Relaxed structures: P6/mmm MgB2(10-11) on I4/mcm CoSn2(110)

9 cells of MgB2(10-11) on 5 of CoSn2(110), with [10-1-2] along [1-10]; the film is strained by +1.4% and −1.9% in the plane and −0.2% along its normal. The learned potential PET-MAD placed the film on the substrate, for up to three pairs of terminations. DFT then relaxed up to 6 Å on each side of the interface, with the rest of the substrate held and the rest of the film rigid, and the same atoms of each slab alone.

The interface (108 B, 30 Co, 54 Mg and 60 Sn atoms), relaxed in r2SCAN+rVV10:
252
Lattice="-7.5978 4.6258 0 -10.8397 -9.2516 0 0 0 38.4" pbc="T T F"
Sn -11.423 -8.892 7.079
Sn -14.052 -7.292 7.082
Sn -8.845 -7.292 7.082
Sn -13.814 -4.266 7.079
Sn -8.607 -4.266 7.079
Sn -11.236 -2.666 7.082
Sn -6.029 -2.666 7.082
Sn -10.997 0.359 7.079
Sn -5.79 0.359 7.079
Sn -8.42 1.96 7.082
Sn -11.33 -5.781 8.496
Sn -13.721 -1.155 8.496
Sn -8.514 -1.155 8.496
Sn -3.307 -1.155 8.496
Sn -5.698 3.47 8.496
Co -10.133 -8.092 9.389
Co -13.934 -5.78 9.392
Co -8.727 -5.78 9.392
Co -12.524 -3.467 9.389
Co -7.317 -3.467 9.389
Co -11.118 -1.154 9.392
Co -5.911 -1.154 9.392
Co -9.708 1.159 9.389
Co -4.501 1.159 9.389
Co -8.301 3.472 9.392
Sn -15.13 -3.468 10.016
Sn -9.923 -3.468 10.016
Sn -4.716 -3.468 10.016
Sn -7.107 1.158 10.016
Sn -1.9 1.158 10.016
Sn -10.08 -6.545 11.533
Sn -12.587 -5.019 11.533
Sn -7.38 -5.019 11.533
Sn -12.471 -1.919 11.533
Sn -7.264 -1.919 11.533
Sn -9.771 -0.393 11.533
Sn -4.563 -0.393 11.533
Sn -9.655 2.707 11.533
Sn -4.448 2.707 11.533
Sn -6.954 4.233 11.533
Sn -15.13 -3.469 13.003
Sn -9.923 -3.469 13.003
Sn -4.716 -3.469 13.003
Sn -7.106 1.156 13.003
Sn -1.899 1.156 13.003
Co -10.136 -8.095 13.744
Co -13.934 -5.782 13.744
Co -8.727 -5.782 13.744
Co -12.526 -3.469 13.744
Co -7.319 -3.469 13.744
Co -11.118 -1.156 13.744
Co -5.911 -1.156 13.744
Co -9.71 1.156 13.744
Co -4.503 1.156 13.744
Co -8.302 3.469 13.744
Sn -11.333 -5.78 14.519
Sn -13.722 -1.165 14.535
Sn -8.511 -1.157 14.537
Sn -5.712 3.471 14.537
Sn -3.314 -1.147 14.555
Sn -8.556 -4.317 15.933
Sn -13.877 -4.211 15.928
Sn -11.23 -2.682 15.867
Sn -11.058 0.4 15.878
Sn -8.424 1.918 15.929
Sn -8.853 -7.356 15.958
Sn -14.046 -7.253 15.965
Sn -5.999 -2.653 15.985
Sn -0.658 0.32 15.981
Sn -5.793 0.397 15.962
Sn -11.297 -5.831 17.491
Sn -8.48 -1.231 17.555
Sn -3.313 -1.101 17.646
Sn -5.759 3.414 17.626
Sn -13.777 -1.178 17.672
Co -12.486 -3.345 18.001
Co -9.866 1.009 18.029
Co -10.277 -8.293 18.286
Co -8.775 -5.877 18.291
Co -13.75 -5.478 18.276
Co -7.26 -3.511 18.309
Co -5.834 -1.057 18.282
Co -4.438 1.325 18.295
Co -8.449 3.256 18.307
Sn -9.926 -3.593 18.52
Sn -12.785 -7.9 18.724
Sn -7.228 1.069 18.66
Sn -15.332 -3.505 18.765
Sn -4.749 -3.401 18.771
Co -10.582 -1.262 19.18
B -12.627 -5.51 20.316
B -7.992 -6.466 20.424
B -17.152 -4.426 20.363
B -6.472 -3.959 20.404
B -4.872 -1.39 20.362
B -9.411 -0.316 20.42
B -7.895 2.331 20.446
B -11.02 -2.878 20.472
Mg -7.305 -1.659 20.549
B -3.389 1.152 20.479
Mg -10.443 -6.739 20.561
Mg -15.073 -5.816 20.645
Mg -10.299 2.039 20.688
Mg -13.441 -3.155 20.796
Mg -1.134 -0.135 20.834
Mg -5.685 0.907 20.849
Mg -8.806 -4.268 20.855
B -11.415 -4.46 21.018
Mg -12.066 -0.58 20.966
B -12.965 -7.038 21.088
B -6.792 -5.488 21.126
B -15.932 -3.418 21.11
B -5.222 -2.928 21.114
B -9.823 -1.842 21.07
B -3.682 -0.396 21.106
B -8.248 0.719 21.075
B -6.649 3.304 21.097
B -12.017 -7.582 22.49
B -10.474 -5.02 22.479
B -15.026 -4 22.498
B -4.303 -3.465 22.529
B -8.872 -2.429 22.471
B -2.753 -0.917 22.511
B -7.324 0.128 22.497
B -5.755 2.716 22.501
B -13.502 -1.421 22.555
Mg -8.331 -6.324 22.887
Mg -12.911 -5.291 22.859
Mg -17.479 -4.241 22.871
Mg -6.752 -3.737 22.891
Mg -11.339 -2.734 22.919
Mg -5.2 -1.181 22.877
Mg -9.771 -0.125 22.904
Mg -3.616 1.387 22.895
Mg -8.193 2.422 22.892
B -10.768 -6.589 23.207
B -15.325 -5.56 23.234
B -9.221 -4.015 23.213
B -3.044 -2.485 23.247
B -7.631 -1.431 23.205
B -1.489 0.085 23.239
B -6.062 1.131 23.235
B -13.777 -2.996 23.258
B -12.219 -0.421 23.282
B -9.848 -7.141 24.608
B -14.431 -6.121 24.613
B -8.294 -4.563 24.62
B -12.874 -3.555 24.625
B -6.727 -2.004 24.611
B -11.304 -0.977 24.638
B -0.574 -0.457 24.618
B -5.158 0.564 24.62
B -9.734 1.6 24.624
Mg -12.292 -7.413 24.988
Mg -10.734 -4.851 24.991
Mg -15.315 -3.82 24.993
Mg -4.586 -3.297 25
Mg -9.165 -2.273 24.995
Mg -13.754 -1.25 25.012
Mg -3.02 -0.732 25
Mg -7.596 0.296 24.994
Mg -6.035 2.865 24.997
B -8.594 -6.144 25.372
B -13.176 -5.116 25.372
B -17.757 -4.088 25.372
B -7.03 -3.574 25.372
B -11.611 -2.546 25.372
B -5.465 -1.004 25.372
B -10.046 0.024 25.372
B -3.9 1.566 25.372
B -8.482 2.594 25.372
B -12.247 -5.682 26.778
B -16.828 -4.654 26.778
B -6.101 -4.14 26.778
B -10.682 -3.112 26.778
B -15.264 -2.084 26.778
B -4.537 -1.57 26.778
B -9.118 -0.542 26.778
B -2.972 1 26.778
B -7.553 2.028 26.778
Mg -10.118 -6.978 27.104
Mg -14.699 -5.95 27.104
Mg -8.553 -4.408 27.104
Mg -13.134 -3.38 27.104
Mg -6.988 -1.838 27.104
Mg -11.57 -0.81 27.104
Mg -0.843 -0.296 27.104
Mg -5.424 0.732 27.104
Mg -10.005 1.76 27.104
B -12.558 -7.254 27.468
B -10.993 -4.684 27.468
B -15.575 -3.656 27.468
B -4.848 -3.142 27.468
B -9.429 -2.114 27.468
B -14.01 -1.086 27.468
B -3.283 -0.572 27.468
B -7.864 0.456 27.468
B -6.299 3.026 27.468
B -11.634 -7.818 28.892
B -10.069 -5.248 28.892
B -14.65 -4.22 28.892
B -8.504 -2.678 28.892
B -13.085 -1.65 28.892
B -2.358 -1.136 28.892
B -6.94 -0.108 28.892
B -11.521 0.92 28.892
B -5.375 2.462 28.892
Mg -7.949 -6.537 29.141
Mg -12.53 -5.509 29.141
Mg -17.111 -4.481 29.141
Mg -6.385 -3.967 29.141
Mg -10.966 -2.939 29.141
Mg -4.82 -1.397 29.141
Mg -9.401 -0.369 29.141
Mg -3.255 1.173 29.141
Mg -7.836 2.2 29.141
B -10.444 -6.781 29.572
B -15.025 -5.754 29.572
B -8.879 -4.212 29.572
B -13.46 -3.184 29.572
B -7.314 -1.642 29.572
B -11.896 -0.614 29.572
B -1.169 -0.1 29.572
B -5.75 0.928 29.572
B -10.331 1.956 29.572
B -9.499 -7.353 31.118
B -14.08 -6.325 31.118
B -7.934 -4.783 31.118
B -12.515 -3.755 31.118
B -6.37 -2.213 31.118
B -10.951 -1.185 31.118
B -4.805 0.357 31.118
B -9.386 1.385 31.118
B -7.822 3.955 31.118
Mg -11.964 -7.613 31.359
Mg -10.399 -5.043 31.359
Mg -14.981 -4.015 31.359
Mg -4.254 -3.501 31.359
Mg -8.835 -2.473 31.359
Mg -13.416 -1.445 31.359
Mg -2.689 -0.931 31.359
Mg -7.27 0.097 31.359
Mg -5.705 2.666 31.359
B -8.317 -6.31 31.482
B -12.898 -5.282 31.482
B -17.479 -4.254 31.482
B -6.752 -3.74 31.482
B -11.333 -2.712 31.482
B -5.188 -1.17 31.482
B -9.769 -0.142 31.482
B -3.623 1.4 31.482
B -8.204 2.428 31.482

The strained slab of P6/mmm MgB2(10-11) alone (108 B and 54 Mg atoms), relaxed in r2SCAN+rVV10:
162
Lattice="-7.5978 4.6258 0 -10.8397 -9.2516 0 0 0 24" pbc="T T F"
B -7.923 -6.579 6.505
B -12.503 -5.551 6.506
B -17.085 -4.523 6.506
B -6.358 -4.009 6.505
B -10.939 -2.981 6.505
B -4.793 -1.439 6.506
B -9.374 -0.411 6.505
B -3.229 1.131 6.505
B -7.81 2.159 6.506
Mg -10.428 -6.814 6.675
Mg -15.009 -5.786 6.675
Mg -8.863 -4.244 6.675
Mg -13.445 -3.216 6.675
Mg -7.299 -1.674 6.675
Mg -11.88 -0.646 6.675
Mg -1.153 -0.132 6.675
Mg -5.734 0.896 6.675
Mg -10.315 1.924 6.675
B -12.904 -7.068 6.86
B -6.758 -5.526 6.86
B -11.339 -4.497 6.86
B -15.92 -3.47 6.86
B -5.193 -2.956 6.86
B -9.774 -1.928 6.86
B -3.629 -0.386 6.86
B -8.21 0.642 6.86
B -6.645 3.212 6.86
B -11.98 -7.63 8.472
B -10.416 -5.06 8.472
B -14.997 -4.032 8.472
B -4.27 -3.518 8.472
B -8.851 -2.49 8.473
B -13.432 -1.462 8.473
B -2.705 -0.948 8.472
B -7.286 0.08 8.472
B -5.722 2.65 8.472
Mg -8.334 -6.326 8.881
Mg -12.915 -5.298 8.881
Mg -17.497 -4.27 8.881
Mg -6.77 -3.756 8.881
Mg -11.351 -2.728 8.881
Mg -5.205 -1.186 8.881
Mg -9.786 -0.158 8.881
Mg -3.64 1.384 8.881
Mg -8.221 2.412 8.881
B -10.8 -6.586 9.13
B -15.381 -5.558 9.13
B -9.235 -4.016 9.13
B -13.816 -2.988 9.13
B -3.089 -2.474 9.13
B -7.67 -1.446 9.13
B -12.252 -0.418 9.13
B -1.525 0.096 9.13
B -6.106 1.124 9.131
B -9.872 -7.152 10.586
B -14.454 -6.124 10.586
B -8.308 -4.582 10.586
B -12.889 -3.554 10.586
B -6.743 -2.012 10.586
B -11.324 -0.984 10.586
B -0.597 -0.47 10.586
B -5.178 0.558 10.586
B -9.76 1.586 10.586
Mg -12.319 -7.421 10.946
Mg -10.755 -4.852 10.946
Mg -15.336 -3.824 10.946
Mg -4.609 -3.31 10.946
Mg -9.19 -2.282 10.946
Mg -13.771 -1.254 10.946
Mg -3.044 -0.74 10.946
Mg -7.625 0.288 10.946
Mg -6.061 2.858 10.946
B -8.626 -6.147 11.3
B -13.207 -5.119 11.3
B -17.788 -4.091 11.3
B -7.061 -3.577 11.3
B -11.642 -2.549 11.3
B -5.497 -1.007 11.3
B -10.078 0.021 11.3
B -3.932 1.563 11.3
B -8.513 2.591 11.3
B -12.278 -5.685 12.706
B -16.86 -4.657 12.706
B -6.133 -4.143 12.706
B -10.714 -3.115 12.706
B -15.295 -2.087 12.706
B -4.568 -1.573 12.706
B -9.149 -0.545 12.706
B -3.003 0.997 12.706
B -7.585 2.025 12.706
Mg -10.149 -6.981 13.032
Mg -14.73 -5.953 13.032
Mg -8.584 -4.411 13.032
Mg -13.166 -3.383 13.032
Mg -7.02 -1.841 13.032
Mg -11.601 -0.813 13.032
Mg -0.874 -0.299 13.032
Mg -5.455 0.729 13.032
Mg -10.036 1.757 13.032
B -12.589 -7.257 13.396
B -11.025 -4.687 13.396
B -15.606 -3.659 13.396
B -4.879 -3.145 13.396
B -9.46 -2.117 13.396
B -14.041 -1.089 13.396
B -3.314 -0.575 13.396
B -7.895 0.453 13.396
B -6.331 3.023 13.396
B -11.665 -7.821 14.82
B -10.1 -5.251 14.82
B -14.682 -4.223 14.82
B -8.536 -2.681 14.82
B -13.117 -1.653 14.82
B -2.39 -1.139 14.82
B -6.971 -0.111 14.82
B -11.552 0.917 14.82
B -5.406 2.458 14.82
Mg -7.981 -6.54 15.069
Mg -12.562 -5.512 15.069
Mg -17.143 -4.484 15.069
Mg -6.416 -3.97 15.069
Mg -10.997 -2.942 15.069
Mg -4.851 -1.4 15.069
Mg -9.432 -0.372 15.069
Mg -3.287 1.17 15.069
Mg -7.868 2.197 15.069
B -10.475 -6.785 15.5
B -15.056 -5.757 15.5
B -8.91 -4.215 15.5
B -13.492 -3.187 15.5
B -7.346 -1.645 15.5
B -11.927 -0.617 15.5
B -1.2 -0.103 15.5
B -5.781 0.925 15.5
B -10.362 1.953 15.5
B -9.53 -7.356 17.046
B -14.111 -6.328 17.046
B -7.966 -4.786 17.046
B -12.547 -3.758 17.046
B -6.401 -2.216 17.046
B -10.982 -1.188 17.046
B -4.836 0.354 17.046
B -9.418 1.382 17.046
B -7.853 3.952 17.046
Mg -11.995 -7.616 17.287
Mg -10.431 -5.046 17.287
Mg -15.012 -4.018 17.287
Mg -4.285 -3.504 17.287
Mg -8.866 -2.476 17.287
Mg -13.447 -1.448 17.287
Mg -2.72 -0.934 17.287
Mg -7.301 0.094 17.287
Mg -5.737 2.663 17.287
B -8.348 -6.313 17.41
B -12.929 -5.285 17.41
B -17.511 -4.257 17.41
B -6.784 -3.743 17.41
B -11.365 -2.715 17.41
B -5.219 -1.173 17.41
B -9.8 -0.145 17.41
B -3.654 1.397 17.41
B -8.236 2.425 17.41

The interface (108 B, 30 Co, 54 Mg and 60 Sn atoms), relaxed in r2SCAN+rVV10:
252
Lattice="-7.5978 4.6258 0 -10.8397 -9.2516 0 0 0 40.32" pbc="T T F"
Sn -9.465 -6.92 7.249
Sn -11.855 -2.294 7.249
Sn -6.648 -2.294 7.249
Sn -9.039 2.332 7.249
Sn -3.832 2.332 7.249
Sn -17.032 -5.479 8.132
Sn -11.825 -5.48 8.132
Sn -6.618 -5.479 8.132
Sn -9.009 -0.854 8.132
Sn -3.801 -0.854 8.132
Co -10.122 -8.092 9.525
Co -13.933 -5.793 9.522
Co -8.726 -5.793 9.522
Co -12.512 -3.466 9.525
Co -7.305 -3.467 9.525
Co -11.117 -1.167 9.522
Co -5.91 -1.167 9.522
Co -9.696 1.159 9.525
Co -4.489 1.159 9.525
Co -8.3 3.458 9.522
Sn -12.709 -8.109 9.825
Sn -15.1 -3.483 9.825
Sn -9.893 -3.483 9.825
Sn -4.686 -3.483 9.825
Sn -7.077 1.143 9.825
Sn -10.092 -6.536 11.559
Sn -12.575 -5.026 11.586
Sn -7.368 -5.026 11.586
Sn -12.483 -1.91 11.559
Sn -7.276 -1.91 11.559
Sn -9.759 -0.4 11.586
Sn -4.552 -0.4 11.586
Sn -9.666 2.715 11.559
Sn -4.459 2.715 11.559
Sn -6.943 4.226 11.586
Sn -15.13 -3.469 13.023
Sn -9.923 -3.469 13.023
Sn -4.716 -3.469 13.023
Sn -7.106 1.156 13.023
Sn -1.899 1.156 13.023
Co -10.136 -8.095 13.763
Co -13.934 -5.782 13.763
Co -8.727 -5.782 13.763
Co -12.526 -3.469 13.763
Co -7.319 -3.469 13.763
Co -11.118 -1.156 13.763
Co -5.911 -1.156 13.763
Co -9.71 1.156 13.763
Co -4.503 1.156 13.763
Co -8.302 3.469 13.763
Sn -11.331 -5.782 14.504
Sn -13.722 -1.156 14.504
Sn -8.515 -1.156 14.504
Sn -3.308 -1.156 14.504
Sn -5.698 3.469 14.504
Sn -11.109 -2.685 15.904
Sn -11.119 0.425 15.934
Sn -8.352 1.848 15.911
Sn -8.821 -7.411 15.983
Sn -13.936 -7.261 15.979
Sn -8.685 -4.293 16.019
Sn -13.851 -4.162 15.997
Sn -5.995 -2.687 16.011
Sn -0.7 0.334 15.998
Sn -5.807 0.435 16.019
Sn -13.751 -1.141 17.77
Sn -8.551 -1.129 17.777
Sn -3.329 -1.128 17.782
Sn -5.74 3.457 17.846
Sn -11.337 -5.736 17.863
Co -11.143 -1.115 17.949
Co -10.218 -8.196 18.022
Co -8.802 -5.934 18.03
Co -13.88 -5.663 18.025
Co -7.37 -3.47 18.04
Co -12.395 -3.324 17.965
Co -5.922 -1.107 18.04
Co -9.768 1.152 17.951
Co -4.396 1.298 18.026
Co -8.376 3.286 17.972
Sn -10.725 -2.663 19.788
Sn -11.318 0.531 19.844
Sn -8.224 1.504 19.806
Sn -13.758 -7.141 19.962
Sn -8.424 -4.585 20.043
Sn -13.675 -3.997 19.952
Sn -16.458 -2.99 19.97
Sn -6.159 -2.58 20.029
Sn -0.741 0.095 19.962
Sn -5.449 0.366 20.035
B -11.319 -1.231 22.128
B -9.713 1.404 22.126
B -9.841 -7.325 22.227
B -14.463 -6.368 22.225
B -12.907 -3.78 22.173
B -6.768 -2.199 22.246
B -8.174 3.981 22.185
B -8.275 -4.778 22.275
B -5.171 0.325 22.269
Mg -11.925 -6.093 22.411
Mg -16.516 -5.08 22.413
Mg -5.811 -4.567 22.421
Mg -4.223 -1.961 22.419
Mg -8.79 -0.967 22.411
Mg -10.358 -3.558 22.499
Mg -14.942 -2.475 22.48
Mg -2.674 0.564 22.482
Mg -7.207 1.619 22.501
B -10.877 0.307 22.633
B -12.497 -2.244 22.727
B -9.356 2.914 22.733
B -10.997 -8.386 22.796
B -9.466 -5.828 22.837
B -14.051 -4.852 22.787
B -4.781 1.865 22.832
B -7.907 -3.251 22.864
B -6.356 -0.703 22.863
B -11.972 -7.823 24.235
B -14.995 -4.241 24.233
B -13.422 -1.665 24.221
B -2.698 -1.154 24.222
B -11.862 0.906 24.181
B -10.419 -5.26 24.256
B -8.854 -2.68 24.265
B -7.293 -0.122 24.265
B -5.722 2.455 24.256
Mg -9.502 -7.571 24.621
Mg -14.088 -6.553 24.62
Mg -7.945 -4.998 24.629
Mg -12.531 -3.978 24.594
Mg -6.378 -2.435 24.619
Mg -10.962 -1.408 24.593
Mg -4.821 0.133 24.627
Mg -9.394 1.166 24.592
Mg -7.832 3.74 24.599
B -11.65 -6.268 24.936
B -16.232 -5.245 24.934
B -14.65 -2.682 24.925
B -3.92 -2.175 24.901
B -8.541 -1.118 24.944
B -13.079 -0.113 24.901
B -2.363 0.402 24.927
B -10.098 -3.695 24.951
B -6.964 1.446 24.95
B -7.977 -6.743 26.344
B -12.563 -5.714 26.348
B -17.141 -4.684 26.348
B -6.405 -4.173 26.337
B -11.005 -3.139 26.346
B -4.845 -1.611 26.339
B -9.443 -0.567 26.347
B -3.284 0.966 26.342
B -7.876 2.002 26.346
Mg -11.681 -8.014 26.709
Mg -10.12 -5.443 26.714
Mg -14.697 -4.414 26.709
Mg -8.555 -2.87 26.715
Mg -13.132 -1.843 26.706
Mg -2.407 -1.333 26.707
Mg -6.992 -0.302 26.715
Mg -11.565 0.723 26.698
Mg -5.424 2.27 26.714
B -9.232 -7.744 27.079
B -13.813 -6.716 27.079
B -7.668 -5.174 27.079
B -12.249 -4.146 27.079
B -6.103 -2.605 27.079
B -10.684 -1.577 27.079
B -4.538 -0.035 27.079
B -9.12 0.993 27.079
B -7.555 3.563 27.079
B -10.161 -7.178 28.485
B -14.742 -6.15 28.485
B -8.596 -4.608 28.485
B -13.177 -3.58 28.485
B -7.031 -2.038 28.485
B -11.613 -1.011 28.485
B -0.886 -0.497 28.485
B -5.467 0.531 28.485
B -10.048 1.559 28.485
Mg -12.29 -5.883 28.811
Mg -16.871 -4.855 28.811
Mg -6.144 -4.341 28.811
Mg -10.725 -3.313 28.811
Mg -15.307 -2.285 28.811
Mg -4.58 -1.771 28.811
Mg -9.161 -0.743 28.811
Mg -3.015 0.799 28.811
Mg -7.596 1.827 28.811
B -11.414 -8.177 29.175
B -9.85 -5.607 29.175
B -14.431 -4.579 29.175
B -8.285 -3.037 29.175
B -12.866 -2.009 29.175
B -2.139 -1.495 29.175
B -6.721 -0.467 29.175
B -11.302 0.561 29.175
B -5.156 2.103 29.175
B -12.339 -7.612 30.599
B -10.774 -5.042 30.599
B -15.355 -4.014 30.599
B -4.628 -3.5 30.599
B -9.21 -2.472 30.599
B -13.791 -1.444 30.599
B -3.064 -0.931 30.599
B -7.645 0.097 30.599
B -6.08 2.667 30.599
Mg -9.878 -7.351 30.848
Mg -14.459 -6.323 30.848
Mg -8.313 -4.781 30.848
Mg -12.894 -3.753 30.848
Mg -6.748 -2.212 30.848
Mg -11.329 -1.183 30.848
Mg -5.184 0.358 30.848
Mg -9.765 1.386 30.848
Mg -8.2 3.956 30.848
B -11.964 -6.079 31.279
B -16.545 -5.051 31.279
B -5.818 -4.537 31.279
B -10.399 -3.509 31.279
B -14.981 -2.481 31.279
B -4.254 -1.967 31.279
B -8.835 -0.939 31.279
B -2.689 0.603 31.279
B -7.27 1.631 31.279
B -8.328 -6.536 32.825
B -12.909 -5.508 32.825
B -17.49 -4.48 32.825
B -6.763 -3.966 32.825
B -11.344 -2.938 32.825
B -5.198 -1.396 32.825
B -9.78 -0.368 32.825
B -3.634 1.174 32.825
B -8.215 2.202 32.825
Mg -12.008 -7.817 33.066
Mg -10.444 -5.247 33.066
Mg -15.025 -4.219 33.066
Mg -8.879 -2.677 33.066
Mg -13.46 -1.649 33.066
Mg -2.733 -1.135 33.066
Mg -7.315 -0.107 33.066
Mg -11.896 0.92 33.066
Mg -5.75 2.462 33.066
B -9.51 -7.578 33.189
B -14.091 -6.55 33.189
B -7.945 -5.008 33.189
B -12.526 -3.98 33.189
B -6.381 -2.438 33.189
B -10.962 -1.411 33.189
B -4.816 0.131 33.189
B -9.397 1.159 33.189
B -7.832 3.729 33.189
